Relaxed structures: amorphous SiO2/HfO2 with an oxide layer of 75% V and 25% Al

Each slab has the added oxide between SiO2 below and HfO2 above. Learned potentials melted, quenched and relaxed it. DFT then relaxed only its middle, for up to 12 steps.

A slab (Al2Hf24O114Si24V6), relaxed in r2SCAN:
170
Lattice="10.5 0 0 0 10.5 0 0 0 30" pbc="T T F"
O 7.251 0.693 5.491
O 0.292 7.362 5.522
O 4.544 0.043 5.575
O 1.915 9.595 5.647
O 9.718 9.804 5.607
O 3.735 7.748 5.716
O 0.119 4.393 5.94
O 5.562 2.706 5.965
Si 5.759 1.071 6.128
Si 0.486 8.895 6.092
Si 3.477 9.357 6.097
Si 8.717 0.44 6.223
O 9.642 1.796 6.222
O 4.323 5.068 6.222
Si 0.344 5.976 6.419
Si 3.5 6.407 6.678
Si 5.507 4.121 6.837
Si 10.071 3.192 6.934
O 1.92 6.02 6.896
O 6.832 5.11 6.969
O 9.479 6.137 7.348
O 5.866 0.78 7.725
O 8.721 3.647 7.699
O 0.529 8.757 7.726
O 3.595 9.379 7.726
O 8.28 10.356 7.695
Si 8.234 5.179 7.836
O 4.152 6.838 8.105
O 6.113 8.684 8.111
O 0.654 3.058 8.15
O 5.189 3.599 8.345
Si 6.819 10.139 8.378
Si 4.563 8.34 8.53
O 0.574 0.648 8.722
Si 0.458 9.596 9.098
Si 0.412 2.101 9.419
O 8.261 5.106 9.48
Si 5.564 3.836 9.883
O 9.572 9.119 9.885
O 9.467 2.51 10.019
O 6.899 2.936 10.048
O 7.173 10.02 9.996
O 0.575 5.717 10.098
O 4.446 8.698 10.066
O 1.589 9.442 10.243
Si 8.338 3.642 10.275
O 5.881 5.354 10.464
O 1.441 2.244 10.675
O 4.326 3.296 10.762
O 2.936 6.71 10.79
Si 8.209 8.983 10.774
O 7.547 7.458 10.866
V 1.348 6.234 11.383
Si 3.906 7.925 11.356
Si 6.462 6.442 11.531
O 0.549 7.744 11.791
O 8.412 3.962 11.858
Si 1.458 9.13 11.852
O 5.237 7.363 12.073
O 1.29 4.514 12.226
V 1.54 2.877 12.315
O 3.03 8.924 12.258
O 8.499 9.31 12.35
Si 4.415 3.477 12.374
O 5.936 3.151 12.786
O 4.167 5.004 12.792
O 0.81 10.194 12.826
O 3.168 2.565 12.928
O 6.924 5.651 12.973
Si 7.332 3.963 13.071
O 0.371 2.282 13.345
O 2.107 6.71 13.326
V 3.413 6.033 14.026
Si 8.445 9.285 13.991
Al 0.16 0.672 14.079
O 8.889 0.389 14.322
O 7.928 3.236 14.34
O 6.988 8.756 14.462
O 4.448 7.245 14.665
O 9.583 8.43 14.845
Hf 6.444 6.757 15.048
O 2.711 4.915 15.057
Al 7.9 1.72 15.216
O 8.331 6.273 15.458
O 6.53 0.762 15.6
O 3.709 10.218 15.594
O 0.853 0.758 15.67
O 5.677 5.034 15.688
Si 9.481 7.248 16.046
Hf 5.525 9.77 16.246
O 1.643 8.741 16.434
V 2.158 10.236 16.39
O 0.302 6.45 16.645
O 8.789 2.091 16.699
O 6.221 7.757 16.803
O 0.922 3.414 16.881
Hf 1.957 4.99 16.885
Si 5.282 4.372 17.095
O 6.215 3.018 17.265
O 3.738 4.084 17.398
O 8.91 7.826 17.488
O 3.378 6.821 17.662
Hf 0.143 1.808 17.782
O 2.083 0.433 17.997
O 5.085 10.174 18.076
V 7.591 2.305 18.152
O 7.472 0.726 18.448
O 5.752 5.374 18.353
Hf 7.143 7.024 18.483
O 10.068 10.478 18.503
O 8.668 5.639 18.66
O 1.605 5.485 18.865
Hf 10.378 6.816 18.904
O 9.146 2.834 18.985
V 3.103 7.067 19.251
O 1.653 8.16 19.39
O 1.099 2.377 19.522
O 6.958 8.608 19.584
O 6.853 3.181 19.764
O 4.323 8.068 19.793
Hf 1.555 10.218 19.887
Hf 5.288 9.903 20.025
Hf 8.706 9.909 19.988
O 9.558 8.113 20.052
Hf 5.238 4.351 20.197
Hf 8.554 4.392 20.221
O 3.696 3.165 20.273
Hf 1.916 3.969 20.256
O 3.513 5.715 20.519
O 3.407 0.183 20.568
O 10.366 5.381 20.602
O 6.941 5.668 20.642
O 6.924 0.37 20.736
O 10.404 0.313 20.805
O 1.69 4.425 22.3
O 5.189 4.423 22.298
O 8.687 4.426 22.301
O 1.691 9.676 22.297
O 5.188 9.672 22.299
O 8.687 9.675 22.296
O 1.69 1.702 22.493
O 5.189 1.699 22.494
O 8.688 1.701 22.492
O 5.189 6.948 22.493
O 8.688 6.95 22.492
O 1.688 6.95 22.491
Hf 3.438 0.585 22.784
Hf 6.938 0.585 22.784
Hf 10.438 0.588 22.78
Hf 3.437 5.834 22.782
Hf 6.937 5.834 22.784
Hf 10.437 5.836 22.784
Hf 1.69 3.171 23.884
Hf 5.189 3.169 23.882
Hf 8.689 3.17 23.884
Hf 1.69 8.421 23.88
Hf 5.189 8.418 23.882
Hf 8.689 8.421 23.88
O 10.438 9.714 24.25
O 3.439 2.021 24.311
O 6.939 2.02 24.31
O 10.439 2.022 24.308
O 3.439 4.462 24.255
O 6.936 4.461 24.256
O 10.438 4.464 24.257
O 3.438 7.27 24.307
O 6.939 7.27 24.309
O 10.439 7.273 24.308
O 3.438 9.711 24.256
O 6.939 9.711 24.255

A slab (Al2Hf24O114Si24V6), relaxed in r2SCAN:
170
Lattice="10.5 0 0 0 10.5 0 0 0 29" pbc="T T F"
O 6.674 5.241 5.027
O 9.338 4.465 5.168
O 5.724 2.921 5.271
O 8.583 6.984 5.257
O 5.652 0.36 5.401
O 0.932 2.723 5.544
O 3.814 4.537 5.482
O 0.122 8.522 5.499
O 7.84 9.416 5.495
O 5.369 8.294 5.647
O 1.144 0.239 5.742
Si 5.435 4.437 5.726
Si 8.158 5.497 5.657
O 3.397 1.702 5.835
O 3.029 6.829 5.863
Si 9.041 8.372 5.913
Si 5.002 1.686 6.017
Si 0.051 3.935 6.122
Si 6.322 9.556 6.061
Si 1.845 1.586 6.244
O 1.177 5.092 6.344
Si 1.333 9.261 6.346
Si 2.759 5.348 6.445
O 2.973 9.179 6.388
Si 4.019 7.942 6.479
O 5.596 4.886 7.288
O 8.157 5.403 7.284
O 9.838 3.473 7.516
O 8.956 8.503 7.535
O 5.412 1.902 7.562
O 6.14 9.698 7.679
O 1.737 1.59 7.864
O 4.577 7.365 7.916
O 0.969 8.95 7.902
O 3.217 5.222 8.028
Si 8.679 4.283 8.335
Si 4.744 5.787 8.341
Si 9.995 9.21 8.547
O 9.903 0.354 8.597
Si 6.288 2.283 8.844
O 7.448 3.324 8.793
Si 0.662 1.27 9.06
Si 6.212 10.096 9.23
O 7.071 0.955 9.332
O 9.216 4.865 9.732
O 5.42 5.755 9.775
O 4.767 0.021 9.889
O 5.123 2.693 9.899
O 0.109 2.526 9.955
O 9.911 8.462 9.978
O 6.921 9.038 10.19
O 1.063 0.392 10.421
Si 4.635 1.403 10.746
O 3.153 1.535 11.298
Si 8.91 5.005 11.324
Si 5.903 5.89 11.311
V 0.156 1.521 11.48
O 7.284 5.079 11.499
Si 9.873 7.979 11.536
O 9.711 6.357 11.688
Si 6.993 8.704 11.779
O 9.292 0.856 11.911
O 6.134 7.362 11.88
O 5.578 1.495 12.064
O 4.613 5.456 12.163
O 8.513 8.55 12.21
O 9.387 3.79 12.354
O 0.596 8.484 12.412
Si 2.784 2.033 12.79
O 3.058 3.596 12.828
O 1.194 1.819 12.903
O 6.326 9.694 12.87
Si 3.854 4.849 13.4
V 5.686 0.656 13.606
O 3.736 1.282 13.901
O 2.933 8.63 13.867
Si 9.356 3.761 14.044
Al 1.159 8.891 13.98
O 6.719 1.585 14.373
O 7.781 4.184 14.425
O 2.721 5.559 14.352
O 10.396 4.88 14.493
O 4.898 4.452 14.588
O 0.775 10.405 14.741
O 9.638 2.366 14.816
Al 1.1 5.922 15.061
O 0.618 7.63 15.183
V 3.914 8.834 15.24
O 5.103 10.221 15.202
V 6.568 3.909 15.657
O 4.405 7.42 15.839
O 2.408 2.687 15.949
Hf 10.187 0.838 15.989
Hf 3.771 1.26 16.085
Hf 3.436 4.329 16.133
O 9.213 9.473 16.102
O 8.881 6.655 16.253
O 2.857 9.726 16.31
O 4.968 2.835 16.377
O 6.562 5.279 16.579
V 9.808 7.977 16.613
O 7.477 2.938 16.716
O 1.752 5.528 16.678
O 0.863 0.587 17.662
O 9.089 1.498 17.939
O 0.831 8.049 17.893
O 3.801 4.896 18.035
O 3.725 0.817 18.081
O 9.172 4.446 18.152
Hf 7.862 6.018 18.242
O 8.808 7.916 18.238
O 3.486 8.084 18.343
Hf 2.385 6.417 18.393
Hf 2.309 9.795 18.381
V 7.862 2.703 18.499
O 6.593 1.731 18.912
O 6.826 4.235 19.019
O 6.115 6.611 19.159
O 6.021 9.72 19.502
Hf 10.278 1.005 19.581
Hf 4.91 0.885 19.716
O 0.847 2.724 19.69
Hf 4.963 4.632 19.681
O 0.939 6.072 19.661
Hf 4.984 8.128 19.742
Hf 10.083 8.165 19.749
Hf 10.313 4.385 19.776
O 0.95 9.777 19.868
O 4.169 2.832 20.118
O 8.803 2.738 20.151
O 3.674 6.249 20.188
O 8.864 6.254 20.156
O 3.545 9.844 20.197
O 8.995 9.816 20.205
O 4.832 1.027 21.824
O 10.084 1.035 21.828
O 4.827 4.53 21.819
O 10.078 4.544 21.825
O 4.834 8.025 21.826
O 10.086 8.049 21.835
O 2.303 1.033 22.02
O 7.553 1.034 22.024
O 2.297 4.533 22.012
O 7.55 4.539 22.018
O 2.304 8.036 22.023
O 7.556 8.038 22.03
Hf 3.414 2.784 22.3
Hf 8.663 2.788 22.305
Hf 3.417 6.282 22.302
Hf 8.668 6.288 22.314
Hf 3.419 9.784 22.307
Hf 8.672 9.788 22.319
Hf 0.83 1.037 23.413
Hf 6.079 1.031 23.412
Hf 0.829 4.537 23.408
Hf 6.075 4.532 23.407
Hf 0.835 8.038 23.418
Hf 6.08 8.031 23.415
O 1.973 2.787 23.83
O 4.778 2.783 23.777
O 7.22 2.784 23.83
O 10.029 2.795 23.779
O 1.979 6.282 23.829
O 4.782 6.276 23.78
O 7.225 6.281 23.839
O 10.037 6.292 23.788
O 1.979 9.788 23.835
O 4.784 9.78 23.785
O 7.225 9.785 23.841
O 10.035 9.796 23.799

A slab (Al2Hf24O114Si24V6), relaxed in r2SCAN:
170
Lattice="10.5 0 0 0 10.5 0 0 0 30" pbc="T T F"
O 9.456 5.36 5.467
O 6.75 5.894 5.488
O 4.896 7.964 5.463
O 4.37 0.25 5.763
O 1.628 4.806 5.849
O 0.571 7.324 5.763
O 4.18 5.397 5.921
O 2.514 9.02 5.864
Si 5.356 6.507 6.082
O 6.089 2.103 6.23
O 3.513 2.834 6.208
Si 0.357 5.767 6.202
Si 4.083 9.208 6.187
O 0.042 10.028 6.217
Si 8.049 5.33 6.293
Si 1.043 8.726 6.423
Si 3.06 4.377 6.522
Si 4.574 1.642 6.581
O 7.927 3.803 6.802
O 8.487 1.21 6.999
Si 7.349 2.369 7.21
Si 9.803 0.37 7.421
O 8.207 6.273 7.614
O 5.62 6.753 7.664
O 0.142 5.611 7.823
O 4.476 9.098 7.768
O 1.114 8.47 8.016
O 0.369 1.413 8.126
O 2.906 4.525 8.145
O 4.504 1.344 8.186
O 9.441 9.755 8.55
Si 4.758 7.742 8.602
O 6.78 2.412 8.746
Si 9.351 6.058 8.728
O 3.315 7.041 8.768
Si 0.017 8.71 9.174
Si 5.598 1.52 9.427
Si 2.96 5.575 9.352
O 9.728 7.384 9.566
Si 0.263 1.747 9.727
O 6.037 0.029 9.868
O 8.824 5.049 9.868
O 5.558 8.008 9.968
O 1.541 5.641 10.118
O 9.476 2.254 10.352
O 0.665 9.417 10.427
O 4.067 5.144 10.46
O 1.611 1.53 10.582
O 5.208 2.19 10.857
Si 5.956 9.293 10.886
Si 8.806 5.354 11.454
O 7.368 9.183 11.649
Si 1.273 5.916 11.694
O 8.171 6.79 11.789
O 10.318 5.38 12.023
O 1.45 7.496 11.985
Si 0.761 8.951 11.976
Si 3.985 5.171 12.087
O 4.801 9.368 12.054
Si 1.86 1.216 12.198
O 7.935 4.29 12.316
Si 4.794 2.332 12.431
O 3.359 1.624 12.549
O 2.419 5.142 12.526
Si 8.291 8.203 12.546
O 4.647 6.547 12.632
O 9.789 8.827 12.603
O 1.655 10.144 12.554
O 4.74 3.925 12.717
O 0.857 2.004 13.131
V 4.37 8.146 13.296
O 5.704 1.81 13.668
V 8.344 3.782 13.953
O 2.901 8.391 13.989
O 8.518 2.113 14.057
O 7.795 8.018 14.063
O 9.952 4.096 14.252
Al 10.288 2.317 14.371
O 5.213 8.296 14.72
O 7.048 0.107 15.038
Si 5.798 1.156 15.182
O 7.644 4.566 15.337
O 4.463 0.29 15.489
V 7.609 9.046 15.535
O 1.699 4.821 15.836
O 1.776 9.996 15.875
O 10.491 1.798 16.014
Hf 3.645 9.084 15.964
O 9.072 9.245 16.12
O 6.144 2.142 16.424
O 9.786 6 16.442
V 1.113 6.049 16.626
O 2.308 7.374 16.576
V 1.256 0.841 16.709
O 6.549 8.478 16.811
O 2.568 1.823 16.897
V 8.215 5.203 16.918
O 6.681 5.773 17.241
O 8.46 3.798 17.94
O 3.847 9.084 17.964
O 1.408 5.772 18.349
O 0.671 0.574 18.363
Hf 6.205 2.277 18.439
O 4.53 3.65 18.432
O 4.604 1.09 18.568
O 8.026 1.206 18.579
O 8.49 6.364 18.627
Hf 6.602 7.509 18.56
O 1.09 3.192 18.71
O 4.598 6.595 18.707
Hf 2.717 7.536 18.79
O 8.284 8.723 18.793
Hf 9.789 2.267 18.862
Hf 2.993 2.425 18.877
O 0.767 8.288 18.852
Al 9.657 7.725 19.411
O 6.519 3.798 19.868
O 6.104 9.037 19.875
Hf 4.67 5.028 19.968
Hf 4.48 10.184 19.995
Hf 1.129 4.779 20.12
Hf 8.124 4.977 20.102
Hf 0.962 9.946 20.14
Hf 7.966 10.237 20.064
O 9.725 3.733 20.266
O 2.808 8.989 20.278
O 2.726 1.053 20.411
O 2.933 3.827 20.363
O 6.277 1.029 20.492
O 9.838 1.065 20.479
O 2.731 6.291 20.49
O 6.46 6.291 20.469
O 9.963 6.312 20.538
O 9.738 9.061 20.667
O 1.074 5.162 22.163
O 4.581 5.163 22.165
O 8.075 5.16 22.166
O 1.074 10.412 22.162
O 4.584 10.412 22.164
O 8.075 10.411 22.167
O 1.073 2.436 22.355
O 4.576 2.437 22.357
O 8.073 2.435 22.363
O 1.076 7.687 22.355
O 4.578 7.687 22.358
O 8.076 7.686 22.36
Hf 2.826 1.323 22.646
Hf 9.823 1.321 22.649
Hf 2.826 6.573 22.646
Hf 9.825 6.572 22.648
Hf 6.325 1.32 22.651
Hf 6.327 6.57 22.65
Hf 1.075 3.907 23.744
Hf 4.576 3.907 23.747
Hf 8.074 3.906 23.75
Hf 1.077 9.157 23.745
Hf 4.579 9.157 23.747
Hf 8.078 9.156 23.749
O 2.824 5.199 24.116
O 6.325 5.197 24.123
O 9.824 5.199 24.121
O 2.827 10.449 24.115
O 6.326 10.447 24.125
O 9.826 10.449 24.122
O 2.824 2.759 24.17
O 6.322 2.756 24.177
O 9.826 2.758 24.174
O 2.826 8.009 24.172
O 6.327 8.006 24.176
O 9.829 8.008 24.172

A slab (Al2Hf24O114Si24V6), relaxed in r2SCAN:
170
Lattice="10.5 0 0 0 10.5 0 0 0 30" pbc="T T F"
O 3.771 7.743 5.412
O 9.585 5.311 5.516
O 9.465 2.635 5.639
O 9.933 0.17 5.691
O 1.26 6.575 5.69
O 5.697 9.625 5.693
O 1.648 9.165 5.79
O 7.476 1.032 6.053
Si 2.315 7.725 6.109
O 9.752 8.157 6.069
O 6.062 6.858 6.184
Si 5.131 8.196 6.199
Si 10.224 6.617 6.254
Si 9.016 1.282 6.407
O 4.958 1.707 6.39
Si 9.757 3.975 6.444
Si 0.182 9.459 6.406
Si 6.038 0.501 6.516
O 5.662 4.224 6.758
O 0.708 3.971 7.161
Si 4.71 3.021 7.328
O 3.136 3.356 7.356
Si 5.891 5.716 7.358
O 8.655 4.036 7.633
O 2.402 7.455 7.719
O 9.818 6.382 7.826
O 4.741 8.423 7.77
O 9.345 1.273 8.027
O 0.458 9.829 7.982
O 6.136 0.165 8.076
Si 1.774 3.389 8.226
O 4.539 5.926 8.249
O 7.151 5.95 8.347
Si 8.667 5.42 8.467
Si 3.788 7.325 8.526
O 1.317 1.88 8.657
Si 0.189 0.711 8.816
O 5.104 2.772 8.872
O 1.963 4.329 9.535
Si 5.603 10.492 9.578
O 3.942 10.362 9.662
O 9.109 5.397 10.019
O 3.55 7.704 10.063
O 10.385 0.164 10.297
O 6.115 1.223 10.507
Si 5.168 2.53 10.452
O 5.77 9.13 10.514
O 9.725 7.992 10.605
Si 4.115 9.082 10.694
O 3.68 2.231 10.999
Si 2.049 4.845 11.081
Si 9.827 6.422 11.069
O 5.691 3.8 11.294
O 0.882 5.952 11.28
Si 10.038 9.43 11.313
O 3.581 5.387 11.41
O 1.787 3.584 12.095
Si 5.01 5.026 12.118
O 3.452 9.315 12.13
Si 2.661 2.228 12.237
O 8.791 9.982 12.194
O 1.791 0.898 12.31
O 0.793 9.083 12.27
O 6.259 6.037 12.371
O 8.96 6.296 12.424
Si 2.081 9.876 12.825
O 6.99 1.468 13.024
Si 7.669 5.748 13.211
O 7.83 4.075 13.252
Si 8.098 0.311 13.381
O 3.556 2.156 13.616
O 4.554 4.648 13.666
O 9.037 1.43 14.161
V 7.658 2.681 14.237
O 2.228 9.768 14.401
O 7.381 9.792 14.402
V 4.413 3.238 14.648
O 7.662 6.24 14.698
O 0.932 6.056 14.912
O 5.948 2.653 14.975
O 4.806 9.161 15.547
O 8.256 3.116 15.827
O 0.441 3.582 15.813
V 6.474 9.513 15.905
O 3.546 3.434 16.048
V 3.073 9.522 15.969
V 0.562 5.311 16.245
Al 7.775 6.473 16.409
O 7.271 8.191 16.562
V 9.742 2.545 16.697
O 2.487 8.253 16.714
O 6.438 0.299 16.944
O 2.858 0.393 16.946
O 9.79 0.903 16.967
O 9.537 6.045 16.97
O 1.952 5.294 17.359
O 6.659 5.57 17.35
Al 2.961 3.792 17.651
O 9.887 3.061 18.232
O 1.994 2.687 18.609
O 4.056 4.613 18.732
O 4.513 9.899 18.847
O 4.546 1.974 18.901
O 7.958 10.021 18.928
Hf 2.868 0.675 19.03
O 7.725 2.027 18.977
O 7.883 7.357 18.986
O 0.956 7.524 19.029
O 0.896 0.062 19.108
O 4.408 7.103 19.117
Hf 6.165 0.635 19.15
Hf 9.485 0.779 19.153
Hf 6.206 6.027 19.18
Hf 9.677 6.34 19.186
Hf 2.558 6.082 19.437
O 8.374 4.935 19.712
O 0.629 5.026 19.694
Hf 1.122 3.27 20.447
Hf 4.38 3.309 20.44
Hf 7.761 3.277 20.512
O 6.036 4.466 20.462
Hf 4.468 8.621 20.483
Hf 7.903 8.694 20.523
Hf 0.932 8.894 20.522
O 2.756 9.801 20.615
O 6.178 9.818 20.727
O 9.629 9.906 20.748
O 9.739 2.243 20.796
O 2.739 4.545 20.832
O 2.698 1.945 20.927
O 6.106 1.978 20.963
O 2.649 7.33 21.006
O 6.225 7.291 20.966
O 9.663 7.342 20.96
O 0.927 3.197 22.615
O 4.433 3.196 22.609
O 7.931 3.197 22.612
O 0.932 8.447 22.625
O 4.434 8.448 22.625
O 7.935 8.45 22.626
O 0.931 0.67 22.812
O 4.432 0.668 22.812
O 7.932 0.669 22.819
O 0.933 5.921 22.813
O 4.433 5.922 22.808
O 7.932 5.924 22.814
Hf 2.682 1.786 23.095
Hf 6.181 1.784 23.097
Hf 9.681 1.787 23.101
Hf 2.683 7.039 23.106
Hf 6.182 7.039 23.105
Hf 9.683 7.04 23.107
Hf 4.432 4.449 24.194
Hf 7.93 4.448 24.197
Hf 0.931 4.45 24.199
Hf 0.932 9.704 24.208
Hf 4.431 9.703 24.209
Hf 7.932 9.701 24.212
O 2.681 0.353 24.63
O 6.178 0.35 24.633
O 9.683 0.352 24.634
O 2.683 3.157 24.564
O 6.18 3.155 24.566
O 9.678 3.157 24.572
O 2.683 5.597 24.627
O 6.179 5.596 24.626
O 9.681 5.597 24.627
O 2.682 8.409 24.579
O 6.183 8.407 24.581
O 9.685 8.409 24.582

A slab (Al2Hf24O114Si24V6), relaxed in r2SCAN:
170
Lattice="10.5 0 0 0 10.5 0 0 0 30" pbc="T T F"
O 0.125 0.099 5.408
O 0.422 7.996 5.465
O 2.744 9.601 5.615
O 8.546 9.056 5.712
O 8.246 1.367 5.832
Si 1.164 9.407 5.874
O 7.656 3.997 6.017
O 8.871 6.288 5.975
Si 9.131 0.048 6.114
Si 9.46 7.758 6.195
O 4.395 0.877 6.565
O 6.388 6.367 6.552
O 4.925 8.612 6.63
Si 7.792 2.586 6.822
Si 7.702 5.45 6.751
Si 3.871 9.848 6.8
O 3.899 6.18 7.272
Si 5.206 7.167 7.313
O 3.931 3.467 7.376
O 6.352 2.299 7.476
O 1.158 9.436 7.485
Si 4.771 2.083 7.608
O 9.299 10.493 7.744
O 9.624 7.905 7.831
O 8.867 2.793 8.033
Si 3.706 4.853 8.208
Si 10.282 9.322 8.291
O 7.91 5.144 8.357
O 3.472 9.816 8.387
O 2.251 5.004 8.907
O 5.641 7.363 8.878
O 4.45 1.598 9.121
Si 8.786 3.986 9.144
O 10.231 4.645 9.342
O 4.85 4.947 9.385
Si 3.791 0.227 9.653
O 10.475 9.424 9.863
Si 1.177 4.556 10.009
Si 5.368 6.332 10.109
O 2.535 0.749 10.509
O 1.434 3.018 10.453
O 8.223 3.415 10.549
O 4.688 9.832 10.635
O 6.698 6.189 11.038
O 4.155 6.822 11.097
O 1.177 5.449 11.367
Si 10.09 9.212 11.408
Si 2.117 1.983 11.452
O 9.495 7.808 11.806
O 8.944 10.331 11.79
Si 8.486 3.378 12.161
O 1.014 9.297 12.224
Si 4.87 9.885 12.233
O 6.201 0.285 12.412
O 3.247 2.814 12.362
O 10.059 3.679 12.445
O 1.241 1.271 12.624
Si 6.871 5.935 12.665
Si 4.326 6.988 12.717
Si 7.786 0.401 12.761
Si 0.47 4.986 12.756
O 8.089 1.98 12.856
O 7.607 4.518 12.853
O 5.098 8.438 12.896
O 3.492 10.441 12.915
Si 1.869 10.328 13.11
O 5.36 5.844 13.207
Al 9.269 7.381 13.467
O 3.05 6.848 13.632
O 7.582 7.069 13.552
O 10.234 5.995 13.691
Si 2.898 3.377 13.832
O 1.719 4.543 13.758
O 7.858 10.039 14.17
O 3.909 4.271 14.711
O 1.687 9.905 14.67
O 2.154 2.317 14.83
O 9.866 8.386 14.829
Al 2.698 5.801 15.018
V 6.732 9.368 15.37
O 5.59 0.093 15.497
V 0.854 8.618 15.586
O 6.362 4.039 15.711
O 1.665 7.148 15.706
O 5.536 8.012 15.734
O 10.007 3.715 16.047
V 1.19 3.118 16.117
V 4.987 4.16 16.442
O 2.017 4.526 16.439
O 4.036 6.061 16.373
O 4.427 2.537 16.739
O 7.494 9.3 16.813
O 8.084 5.756 16.873
V 4.46 7.608 17.027
Hf 4.374 0.609 17.07
O 3.545 9.154 17.058
O 0.713 9.229 17.156
O 1.388 1.941 17.275
V 9.425 4.885 17.3
O 0.011 6.096 17.761
O 5.486 4.61 18.137
O 5.628 7.539 18.336
O 5.664 0.225 18.419
O 8.399 4.235 18.699
O 3.102 7.281 18.657
O 8.403 0.392 18.826
O 3.175 0.666 18.763
O 0.413 3.87 18.785
Hf 1.94 9.252 18.803
Hf 7.041 5.768 18.906
O 8.131 7.519 18.955
Hf 7.218 9.387 18.975
O 2.892 4.002 19.067
Hf 1.627 5.683 19.176
Hf 1.692 2.228 19.334
O 0.772 0.237 19.507
O 0.757 7.884 19.627
O 5.483 2.34 20.231
Hf 4.578 0.582 20.34
Hf 4.456 4.01 20.311
Hf 4.378 7.513 20.343
Hf 9.498 0.674 20.407
Hf 9.554 3.914 20.401
O 5.587 5.799 20.385
Hf 9.537 7.353 20.422
O 5.705 9.219 20.444
O 0.259 5.633 20.627
O 3.102 9.22 20.66
O 0.306 2.327 20.75
O 8.224 5.693 20.778
O 3.021 5.877 20.827
O 8.571 9.249 20.811
O 3.066 2.167 20.87
O 8.318 2.3 20.882
O 4.217 0.503 22.477
O 9.469 0.505 22.489
O 4.217 4.01 22.482
O 9.468 4.007 22.49
O 4.216 7.503 22.479
O 9.469 7.502 22.489
O 1.69 0.503 22.675
O 6.941 0.504 22.679
O 1.687 4.007 22.67
O 6.942 4.005 22.679
O 1.687 7.501 22.675
O 6.941 7.505 22.682
Hf 2.806 2.256 22.957
Hf 8.059 2.254 22.97
Hf 2.807 5.755 22.962
Hf 8.059 5.756 22.973
Hf 2.805 9.252 22.959
Hf 8.057 9.255 22.971
Hf 0.224 0.503 24.07
Hf 5.467 0.503 24.064
Hf 0.225 4.004 24.071
Hf 5.471 4.005 24.067
Hf 0.222 7.502 24.073
Hf 5.466 7.504 24.068
O 4.174 2.256 24.431
O 9.429 2.255 24.444
O 4.173 5.763 24.44
O 9.426 5.76 24.45
O 4.174 9.256 24.432
O 9.43 9.256 24.443
O 1.372 2.257 24.486
O 6.615 2.254 24.491
O 1.371 5.75 24.493
O 6.615 5.753 24.495
O 1.372 9.251 24.492
O 6.616 9.255 24.495
